Relaxed crystal structures

Cu2SnTe3 (Imm2), relaxed in r2SCAN+rVV10:
{"group": "Imm2", "cell": {"a": 4.338, "b": 12.914, "c": 6.046}, "sites": [["Cu", "4d", 0, 0.3299, 0], ["Sn", "2a", 0, 0, 0.0269], ["Te", "2b", 0, 0.5, 0.2203], ["Te", "4d", 0, 0.1801, 0.2777]]}

Zr5Sn4 (P63/mcm), relaxed in r2SCAN+rVV10:
{"group": "P6_3/mcm", "cell": {"a": 8.795, "c": 5.937}, "sites": [["Zr", "4d", "1/3", "2/3", 0], ["Zr", "6g", 0.2799, 0, 0.25], ["Sn", "2b", 0, 0, 0], ["Sn", "6g", 0.613, 0, 0.25]]}

ThSn3 (Pm-3m), relaxed in r2SCAN+rVV10:
{"group": "Pm-3m", "cell": {"a": 4.721}, "sites": [["Th", "1a", 0, 0, 0], ["Sn", "3c", 0, 0.5, 0.5]]}

ZrSn2 (Fddd), relaxed in r2SCAN+rVV10:
{"group": "Fddd", "origin": 2, "cell": {"a": 5.664, "b": 9.607, "c": 9.931}, "sites": [["Zr", "8a", 0.125, 0.125, 0.125], ["Sn", "16f", 0.125, 0.4563, 0.125]]}

HfSn2 (P6222), relaxed in r2SCAN+rVV10:
{"group": "P6_222", "cell": {"a": 5.48, "c": 7.612}, "sites": [["Hf", "3c", 0.5, 0, 0], ["Sn", "6i", 0.1672, 0.3344, 0]]}

Th5Sn3 (P63/mcm), relaxed in r2SCAN+rVV10:
{"group": "P6_3/mcm", "cell": {"a": 9.406, "c": 6.447}, "sites": [["Th", "4d", "1/3", "2/3", 0], ["Th", "6g", 0.2543, 0, 0.25], ["Sn", "6g", 0.613, 0, 0.25]]}

Hf5Sn4 (P63/mcm), relaxed in r2SCAN+rVV10:
{"group": "P6_3/mcm", "cell": {"a": 8.698, "c": 5.861}, "sites": [["Hf", "4d", "1/3", "2/3", 0], ["Hf", "6g", 0.2817, 0, 0.25], ["Sn", "2b", 0, 0, 0], ["Sn", "6g", 0.613, 0, 0.25]]}

Ti3Sn (Pm-3m), relaxed in r2SCAN+rVV10:
{"group": "Pm-3m", "cell": {"a": 4.178}, "sites": [["Ti", "3c", 0, 0.5, 0.5], ["Sn", "1a", 0, 0, 0]]}

Ti3Sn (Pm-3m), no spin, relaxed in r2SCAN+rVV10:
{"group": "Pm-3m", "cell": {"a": 4.142}, "sites": [["Ti", "3c", 0, 0.5, 0.5], ["Sn", "1a", 0, 0, 0]]}

ZrSn3 (Pm-3m), relaxed in r2SCAN+rVV10:
{"group": "Pm-3m", "cell": {"a": 4.553}, "sites": [["Zr", "1a", 0, 0, 0], ["Sn", "3c", 0, 0.5, 0.5]]}

ScSn3 (Pm-3m), no spin, relaxed in r2SCAN+rVV10:
{"group": "Pm-3m", "cell": {"a": 4.575}, "sites": [["Sc", "1a", 0, 0, 0], ["Sn", "3c", 0, 0.5, 0.5]]}
